Relaxed structures: P4/mmm BaNb4O6(001) on Pmmn Cu3Al(021)

5 cells of BaNb4O6(001) on 2 of Cu3Al(021), with [100] along [100]; the film is strained by −0.1% and −1.1% in the plane and +0.6% along its normal. The learned potential PET-MAD placed the film on the substrate, for up to three pairs of terminations. DFT then relaxed up to 6 Å on each side of the interface, with the rest of the substrate held and the rest of the film rigid, and the same atoms of each slab alone.

The interface (24 Al, 10 Ba, 72 Cu, 40 Nb and 60 O atoms), relaxed in r2SCAN+rVV10:
206
Lattice="4.1751 0 0 0 20.679 0 0 0 43.2" pbc="T T F"
Al 4.172 8.54 7.521
Al 4.172 18.88 7.521
Cu 4.172 0.77 7.6
Cu 4.171 3.38 7.565
Cu 4.174 5.961 7.576
Cu 4.172 11.11 7.6
Cu 4.171 13.719 7.565
Cu 4.174 16.3 7.576
Al 2.085 2.066 8.055
Cu 2.086 7.238 8.143
Cu 2.086 9.826 8.146
Al 2.085 12.405 8.055
Cu 2.086 17.578 8.143
Cu 2.086 20.165 8.146
Cu 2.086 4.665 8.159
Cu 2.086 15.005 8.159
Cu 4.175 2.072 9.719
Al 4.175 4.668 9.685
Cu 4.175 7.252 9.725
Cu 0 9.828 9.716
Cu 4.175 12.411 9.719
Al 4.175 15.007 9.685
Cu 4.175 17.592 9.725
Cu 0 20.168 9.716
Cu 2.087 0.798 10.376
Cu 2.087 3.353 10.37
Cu 2.088 5.961 10.39
Al 2.088 8.536 10.38
Cu 2.087 11.137 10.376
Cu 2.087 13.693 10.37
Cu 2.088 16.301 10.39
Al 2.088 18.876 10.38
Al 0 0.792 11.888
Cu 4.174 3.371 11.878
Cu 0 5.952 11.879
Cu 0.001 8.538 11.895
Al 0 11.132 11.888
Cu 4.174 13.711 11.878
Cu 0 16.292 11.879
Cu 0.001 18.877 11.895
Cu 2.088 2.098 12.576
Al 2.088 4.684 12.581
Cu 2.088 7.272 12.584
Cu 2.088 9.842 12.587
Cu 2.088 12.438 12.576
Al 2.088 15.023 12.581
Cu 2.088 17.612 12.584
Cu 2.088 20.182 12.587
Cu 0 2.045 14.075
Cu 0 4.616 14.079
Al 0 7.204 14.082
Cu 0 9.79 14.086
Cu 0 12.385 14.075
Cu 0 14.955 14.079
Al 0 17.544 14.082
Cu 0 20.129 14.086
Al 2.088 0.781 14.799
Cu 2.087 3.344 14.821
Cu 2.088 5.925 14.814
Cu 2.088 8.516 14.762
Al 2.088 11.111 14.788
Cu 2.088 13.716 14.811
Cu 2.088 16.248 14.819
Cu 2.087 18.858 14.794
Cu 0 8.534 16.25
Cu 0 0.77 16.287
Al 0 3.33 16.312
Cu 0 5.92 16.325
Cu 0 11.101 16.308
Al 0 13.693 16.302
Cu 0 16.232 16.287
Cu 0 18.854 16.304
Cu 2.088 9.794 16.944
Cu 2.088 4.62 16.99
Al 2.088 7.258 16.997
Cu 2.088 12.42 16.979
Al 2.088 17.533 16.997
Cu 2.088 20.173 16.973
Cu 2.088 2.054 17.127
Cu 2.088 14.962 17.096
Cu 0 4.618 18.539
Cu 0 7.256 18.522
Al 0 9.792 18.514
Cu 0 12.414 18.526
Cu 0 17.478 18.5
Al 0 20.181 18.475
Cu 0 2.061 18.639
Cu 0 14.959 18.631
Cu 2.088 5.981 19.044
Cu 2.088 11.073 18.994
Cu 2.088 18.826 19.073
Cu 2.088 0.724 19.236
Cu 2.088 8.527 19.213
Cu 2.088 16.281 19.223
Al 2.088 13.594 19.347
Al 2.088 3.445 19.355
O 2.088 4.178 21.238
O 2.088 12.871 21.226
Nb 0 16.812 21.247
Nb 0 0.261 21.304
Nb 0 4.387 21.302
O 0 6.434 21.343
Nb 0 8.497 21.263
O 2.088 8.509 21.329
O 0 10.587 21.337
Nb 0 12.651 21.28
O 2.088 16.766 21.327
O 2.088 0.293 21.361
O 0 2.31 21.39
O 0 14.751 21.373
O 0 18.871 21.354
Nb 2.088 0.253 23.423
Nb 0 2.304 23.422
Nb 2.088 4.377 23.381
O 2.088 6.447 23.399
Nb 0 6.454 23.392
Nb 2.087 8.524 23.396
Nb 0 10.595 23.378
O 2.088 10.6 23.389
Nb 2.088 12.671 23.364
Nb 0 14.749 23.401
O 2.088 14.734 23.427
Nb 2.088 16.795 23.404
Nb 0 18.857 23.404
O 2.088 18.863 23.422
O 2.088 2.315 23.451
Nb 0 0.246 25.443
Nb 0 4.388 25.426
Nb 0 8.527 25.423
Nb 0 12.662 25.416
Nb 0 16.795 25.437
O 2.088 0.246 25.542
O 0 2.321 25.548
O 2.088 4.391 25.496
O 0 6.457 25.522
O 2.088 8.527 25.515
O 0 10.595 25.514
O 2.088 12.661 25.483
O 0 14.727 25.535
O 2.088 16.796 25.527
O 0 18.86 25.536
O 0.001 0.252 27.521
Ba 2.088 2.32 27.521
O 0.001 4.388 27.521
Ba 2.088 6.456 27.521
O 0.001 8.524 27.521
Ba 2.088 10.592 27.521
O 0.001 12.66 27.521
Ba 2.088 14.728 27.521
O 0.001 16.796 27.521
Ba 2.088 18.863 27.521
O 2.088 0.253 29.526
O 0 2.32 29.524
O 2.088 4.388 29.526
O 0 6.456 29.524
O 2.088 8.524 29.526
O 0 10.592 29.524
O 2.088 12.66 29.526
O 0 14.728 29.524
O 2.088 16.796 29.526
O 0 18.864 29.524
Nb 0 0.252 29.611
Nb 0 4.388 29.611
Nb 0 8.524 29.611
Nb 0 12.66 29.611
Nb 0 16.796 29.611
Nb 2.086 0.25 31.636
Nb 0.002 2.321 31.636
Nb 2.086 4.386 31.636
Nb 0.002 6.457 31.636
Nb 2.086 8.522 31.636
Nb 0.002 10.593 31.636
Nb 2.086 12.658 31.636
Nb 0.002 14.729 31.636
Nb 2.086 16.794 31.636
Nb 0.002 18.864 31.636
O 2.088 2.318 31.662
O 2.088 6.454 31.662
O 2.088 10.589 31.662
O 2.088 14.725 31.662
O 2.088 18.861 31.662
Nb 0.001 0.253 33.684
Nb 0.001 4.389 33.684
Nb 0.001 8.524 33.684
Nb 0.001 12.66 33.684
Nb 0.001 16.796 33.684
O 2.088 0.254 33.772
O 4.173 2.319 33.774
O 2.088 4.389 33.772
O 4.173 6.455 33.774
O 2.088 8.525 33.772
O 4.173 10.591 33.774
O 2.088 12.661 33.772
O 4.173 14.727 33.774
O 2.088 16.797 33.772
O 4.173 18.863 33.774
Ba 2.09 2.321 35.634
Ba 2.09 6.457 35.634
Ba 2.09 10.593 35.634
Ba 2.09 14.729 35.634
Ba 2.09 18.865 35.634
O 4.171 0.253 35.733
O 4.171 4.388 35.733
O 4.171 8.524 35.733
O 4.171 12.66 35.733
O 4.171 16.796 35.733

The strained slab of P4/mmm BaNb4O6(001) alone (10 Ba, 40 Nb and 60 O atoms), relaxed in r2SCAN+rVV10:
110
Lattice="4.1751 0 0 0 20.679 0 0 0 28" pbc="T T F"
O 2.087 0.267 6.811
O 0 2.332 6.802
O 2.087 4.402 6.811
O 4.175 6.468 6.803
O 2.087 8.538 6.811
O 0 10.604 6.803
O 2.087 12.674 6.811
O 0 14.74 6.803
O 2.087 16.809 6.811
O 0 18.875 6.803
Nb 0 0.264 6.905
Nb 0 4.4 6.905
Nb 0 8.536 6.905
Nb 0 12.672 6.905
Nb 0 16.808 6.905
Nb 2.087 0.265 8.863
O 2.087 2.333 8.938
Nb 4.175 2.332 8.865
Nb 2.087 4.4 8.863
O 2.087 6.468 8.938
Nb 4.175 6.468 8.865
Nb 2.087 8.536 8.863
O 2.087 10.604 8.938
Nb 4.175 10.604 8.866
Nb 2.087 12.672 8.863
O 2.087 14.74 8.937
Nb 4.175 14.74 8.865
Nb 2.087 16.808 8.863
O 2.087 18.876 8.937
Nb 4.175 18.875 8.865
Nb 4.174 0.265 10.93
Nb 4.174 4.401 10.93
Nb 4.174 8.536 10.93
Nb 4.174 12.672 10.93
Nb 4.174 16.808 10.93
O 2.087 0.265 11.005
O 4.174 2.333 11.005
O 2.087 4.4 11.005
O 4.174 6.469 11.005
O 2.087 8.536 11.005
O 4.174 10.604 11.005
O 2.087 12.672 11.005
O 4.174 14.74 11.005
O 2.087 16.808 11.005
O 4.174 18.876 11.005
O 4.174 0.265 13.002
Ba 2.087 2.333 13.002
O 4.174 4.4 13.002
Ba 2.087 6.468 13.002
O 4.174 8.536 13.002
Ba 2.087 10.604 13.002
O 4.174 12.672 13.002
Ba 2.087 14.74 13.002
O 4.174 16.808 13.002
Ba 2.087 18.876 13.002
O 2.087 0.265 15.007
O 4.174 2.333 15.005
O 2.087 4.401 15.007
O 4.174 6.468 15.005
O 2.087 8.536 15.007
O 4.174 10.604 15.005
O 2.087 12.672 15.007
O 4.174 14.74 15.005
O 2.087 16.808 15.007
O 4.174 18.876 15.005
Nb 4.174 0.265 15.092
Nb 4.174 4.4 15.092
Nb 4.174 8.536 15.092
Nb 4.174 12.672 15.092
Nb 4.174 16.808 15.092
Nb 2.085 0.263 17.116
Nb 0.001 2.334 17.116
O 2.087 2.33 17.143
Nb 2.085 4.398 17.116
Nb 0.001 6.469 17.116
O 2.087 6.466 17.143
Nb 2.085 8.534 17.116
Nb 0.001 10.605 17.116
O 2.087 10.602 17.143
Nb 2.085 12.67 17.116
Nb 0.001 14.741 17.116
O 2.087 14.738 17.143
Nb 2.085 16.806 17.116
Nb 0.001 18.877 17.116
O 2.087 18.873 17.143
Nb 4.174 0.265 19.164
Nb 4.174 4.401 19.164
Nb 4.174 8.537 19.164
Nb 4.174 12.673 19.164
Nb 4.174 16.808 19.164
O 2.087 0.266 19.253
O 4.171 2.332 19.255
O 2.087 4.402 19.253
O 4.171 6.468 19.255
O 2.087 8.537 19.253
O 4.171 10.603 19.255
O 2.087 12.673 19.253
O 4.171 14.739 19.255
O 2.087 16.809 19.253
O 4.171 18.875 19.255
Ba 2.089 2.334 21.114
Ba 2.089 6.47 21.114
Ba 2.089 10.605 21.114
Ba 2.089 14.741 21.114
Ba 2.089 18.877 21.114
O 4.17 0.265 21.214
O 4.17 4.401 21.214
O 4.17 8.536 21.214
O 4.17 12.672 21.214
O 4.17 16.808 21.214

The interface (24 Al, 10 Ba, 72 Cu, 40 Nb and 60 O atoms), relaxed in r2SCAN+rVV10:
206
Lattice="4.1751 0 0 0 20.679 0 0 0 43.2" pbc="T T F"
Cu 4.172 0.77 7.445
Cu 4.171 3.38 7.411
Cu 4.174 5.961 7.421
Al 4.172 8.54 7.367
Cu 4.172 11.11 7.445
Cu 4.171 13.719 7.411
Cu 4.174 16.3 7.421
Al 4.172 18.88 7.367
Al 2.085 2.066 7.9
Al 2.085 12.405 7.9
Cu 2.086 4.665 8.004
Cu 2.086 7.238 7.989
Cu 2.086 9.826 7.991
Cu 2.086 15.005 8.004
Cu 2.086 17.578 7.989
Cu 2.086 20.165 7.991
Al 4.175 4.668 9.53
Al 4.175 15.007 9.53
Cu 4.175 2.072 9.564
Cu 4.175 7.252 9.571
Cu 0 9.828 9.561
Cu 4.175 12.411 9.564
Cu 4.175 17.592 9.571
Cu 0 20.168 9.561
Cu 2.087 0.798 10.221
Cu 2.087 3.353 10.215
Cu 2.088 5.961 10.235
Al 2.088 8.536 10.225
Cu 2.087 11.137 10.221
Cu 2.087 13.693 10.215
Cu 2.088 16.301 10.235
Al 2.088 18.876 10.225
Al 0 0.792 11.733
Cu 4.174 3.371 11.724
Cu 0 5.952 11.724
Cu 0.001 8.538 11.74
Al 0 11.132 11.733
Cu 4.174 13.711 11.724
Cu 0 16.292 11.724
Cu 0.001 18.877 11.74
Cu 2.088 2.098 12.422
Al 2.088 4.684 12.426
Cu 2.088 7.272 12.429
Cu 2.088 9.842 12.432
Cu 2.088 12.438 12.422
Al 2.088 15.023 12.426
Cu 2.088 17.612 12.429
Cu 2.088 20.182 12.432
Cu 0 2.045 13.921
Cu 0 4.616 13.924
Al 0 7.204 13.927
Cu 0 9.79 13.932
Cu 0 12.385 13.921
Cu 0 14.955 13.924
Al 0 17.544 13.927
Cu 0 20.129 13.932
Cu 2.088 8.513 14.574
Al 2.088 11.131 14.623
Al 2.088 0.787 14.658
Cu 2.088 3.341 14.67
Cu 2.088 5.914 14.659
Cu 2.088 13.723 14.675
Cu 2.088 16.244 14.685
Cu 2.088 18.852 14.653
Cu 0 0.791 16.141
Cu 0 5.906 16.144
Cu 0 8.524 16.063
Cu 0 11.102 16.143
Al 0 3.321 16.162
Al 0 13.693 16.156
Cu 0 16.21 16.16
Cu 0 18.871 16.165
Cu 2.088 9.788 16.722
Cu 2.088 4.599 16.842
Al 2.088 7.3 16.816
Cu 2.088 20.207 16.825
Cu 2.088 12.427 16.864
Al 2.088 17.483 16.872
Cu 2.088 2.05 17.076
Cu 2.088 14.947 17.055
Cu 0.001 7.225 18.29
Al 0.001 9.7 18.282
Cu 0.001 17.509 18.343
Al 0.001 20.275 18.342
Cu 0.001 4.654 18.375
Cu 0.001 12.341 18.38
Cu 0.001 2.151 18.488
Cu 0 14.88 18.47
Cu 2.088 6.018 18.814
Cu 2.088 10.966 18.784
Cu 2.088 18.863 18.842
Cu 2.088 0.719 19.296
Cu 2.089 8.49 19.269
Cu 2.088 16.323 19.261
Al 2.089 3.645 19.462
Al 2.089 13.35 19.467
O 2.089 4.061 21.27
O 2.089 12.966 21.28
Ba 0.002 6.477 21.44
O 2.089 8.513 21.439
O 2.089 0.266 21.499
Ba 0.002 10.591 21.491
O 2.089 16.77 21.494
Ba 0.001 18.832 21.482
Ba 0.002 2.16 21.618
Ba 0.002 14.879 21.608
O 0.002 4.369 23.401
O 2.089 6.43 23.393
O 0.002 8.519 23.42
O 2.089 10.608 23.396
O 0.002 12.676 23.406
O 0.002 0.206 23.469
Nb 2.089 0.218 23.516
O 2.089 2.286 23.47
Nb 2.089 4.344 23.473
Nb 2.089 8.515 23.462
Nb 2.089 12.699 23.482
O 2.089 14.752 23.471
O 0.002 16.827 23.468
Nb 2.089 16.816 23.521
O 2.089 18.856 23.454
O 0.002 2.314 25.545
Nb 0.002 4.381 25.522
O 0.002 6.449 25.525
Nb 2.089 6.445 25.528
Nb 0.002 8.519 25.542
O 0.002 10.589 25.524
Nb 2.089 10.593 25.529
Nb 0.002 12.658 25.526
O 0.002 14.724 25.548
Nb 0.002 0.245 25.57
Nb 2.089 2.325 25.555
Nb 2.089 14.714 25.557
Nb 0.002 16.793 25.57
O 0.002 18.858 25.57
Nb 2.089 18.859 25.577
Nb 2.089 0.248 27.575
Nb 2.089 4.383 27.575
Nb 2.089 8.519 27.575
Nb 2.089 12.655 27.575
Nb 2.089 16.791 27.575
O 0.002 0.248 27.659
O 2.089 2.316 27.662
O 0.002 4.384 27.659
O 2.089 6.451 27.662
O 0.002 8.519 27.659
O 2.089 10.587 27.662
O 0.002 12.655 27.659
O 2.089 14.723 27.662
O 0.002 16.791 27.659
O 2.089 18.859 27.662
O 2.09 0.248 29.664
Ba 0.002 2.316 29.664
O 2.09 4.384 29.664
Ba 0.002 6.452 29.664
O 2.09 8.519 29.664
Ba 0.002 10.587 29.664
O 2.09 12.655 29.664
Ba 0.002 14.723 29.664
O 2.09 16.791 29.664
Ba 0.002 18.859 29.664
O 0.002 0.245 31.653
Nb 2.091 0.247 31.719
O 2.09 2.315 31.652
O 0.002 4.38 31.653
Nb 2.091 4.383 31.719
O 2.09 6.451 31.652
O 0.002 8.516 31.653
Nb 2.091 8.519 31.719
O 2.09 10.587 31.652
O 0.002 12.652 31.653
Nb 2.091 12.655 31.719
O 2.09 14.723 31.652
O 0.002 16.788 31.653
Nb 2.091 16.791 31.719
O 2.09 18.858 31.652
O 0.004 2.313 33.703
O 0.004 6.449 33.703
O 0.004 10.585 33.703
O 0.004 14.721 33.703
O 0.004 18.856 33.703
Nb 0.003 0.246 33.817
Nb 2.093 2.308 33.813
Nb 0.003 4.381 33.817
Nb 2.093 6.443 33.813
Nb 0.003 8.517 33.817
Nb 2.093 10.579 33.813
Nb 0.003 12.653 33.817
Nb 2.093 14.715 33.813
Nb 0.003 16.789 33.817
Nb 2.093 18.851 33.813
Nb 2.095 0.253 35.755
Nb 2.095 4.389 35.755
Nb 2.095 8.525 35.755
Nb 2.095 12.661 35.755
Nb 2.095 16.796 35.755
O 0.002 0.246 35.871
O 2.087 2.317 35.88
O 0.002 4.382 35.871
O 2.087 6.453 35.88
O 0.002 8.518 35.871
O 2.087 10.588 35.88
O 0.002 12.654 35.871
O 2.087 14.724 35.88
O 0.002 16.789 35.871
O 2.087 18.86 35.88

The strained slab of P4/mmm BaNb4O6(001) alone (10 Ba, 40 Nb and 60 O atoms), relaxed in r2SCAN+rVV10:
110
Lattice="4.1751 0 0 0 20.679 0 0 0 28" pbc="T T F"
O 2.088 0.258 6.776
O 2.089 4.393 6.777
O 2.089 8.527 6.776
O 2.089 12.662 6.776
O 2.088 16.799 6.776
Ba 0.007 2.321 6.902
Ba 0.008 6.459 6.902
Ba 0.006 10.595 6.902
Ba 0.008 14.731 6.902
Ba 0.009 18.865 6.903
O 0.004 0.255 8.755
Nb 2.092 0.256 8.83
O 2.092 2.323 8.756
O 0.004 4.391 8.755
Nb 2.092 4.391 8.829
O 2.092 6.459 8.756
O 0.004 8.527 8.755
Nb 2.092 8.527 8.83
O 2.092 10.595 8.756
O 0.004 12.663 8.755
Nb 2.092 12.663 8.83
O 2.092 14.73 8.755
O 0.004 16.798 8.755
Nb 2.092 16.798 8.83
O 2.092 18.866 8.756
Nb 0.004 0.256 10.886
O 0.005 2.324 10.887
Nb 2.092 2.324 10.887
Nb 0.004 4.391 10.886
O 0.005 6.459 10.886
Nb 2.092 6.459 10.887
Nb 0.004 8.527 10.886
O 0.005 10.595 10.887
Nb 2.092 10.595 10.887
Nb 0.004 12.663 10.886
O 0.005 14.731 10.887
Nb 2.092 14.731 10.887
Nb 0.004 16.799 10.887
O 0.005 18.867 10.887
Nb 2.092 18.867 10.887
Nb 2.092 0.255 12.909
Nb 2.092 4.391 12.909
Nb 2.092 8.527 12.909
Nb 2.092 12.663 12.909
Nb 2.092 16.799 12.909
O 0.005 0.256 12.993
O 2.092 2.323 12.996
O 0.005 4.391 12.993
O 2.092 6.459 12.996
O 0.005 8.527 12.993
O 2.092 10.595 12.996
O 0.005 12.663 12.993
O 2.092 14.731 12.996
O 0.005 16.799 12.993
O 2.092 18.866 12.996
O 2.092 0.256 14.998
Ba 0.004 2.323 14.998
O 2.092 4.391 14.998
Ba 0.004 6.459 14.998
O 2.092 8.527 14.998
Ba 0.004 10.595 14.998
O 2.092 12.663 14.998
Ba 0.004 14.731 14.998
O 2.092 16.799 14.998
Ba 0.004 18.867 14.998
O 0.005 0.252 16.987
O 2.093 2.323 16.986
O 0.005 4.388 16.987
O 2.093 6.459 16.986
O 0.005 8.524 16.987
O 2.093 10.595 16.986
O 0.005 12.66 16.987
O 2.093 14.73 16.986
O 0.005 16.795 16.987
O 2.093 18.866 16.986
Nb 2.094 0.255 17.053
Nb 2.094 4.391 17.053
Nb 2.094 8.527 17.053
Nb 2.094 12.662 17.053
Nb 2.094 16.798 17.053
O 0.007 2.321 19.037
O 0.007 6.457 19.037
O 0.007 10.592 19.037
O 0.007 14.728 19.037
O 0.007 18.864 19.037
Nb 2.095 2.315 19.147
Nb 2.095 6.451 19.147
Nb 2.095 10.587 19.147
Nb 2.095 14.723 19.147
Nb 2.095 18.858 19.147
Nb 0.006 0.253 19.151
Nb 0.006 4.389 19.151
Nb 0.006 8.525 19.151
Nb 0.006 12.661 19.151
Nb 0.006 16.797 19.151
Nb 2.098 0.261 21.089
Nb 2.098 4.397 21.089
Nb 2.098 8.532 21.089
Nb 2.098 12.668 21.089
Nb 2.098 16.804 21.089
O 0.004 0.254 21.205
O 2.09 2.324 21.214
O 0.004 4.39 21.205
O 2.09 6.46 21.214
O 0.004 8.525 21.205
O 2.09 10.596 21.214
O 0.004 12.661 21.205
O 2.09 14.732 21.214
O 0.004 16.797 21.205
O 2.09 18.868 21.214
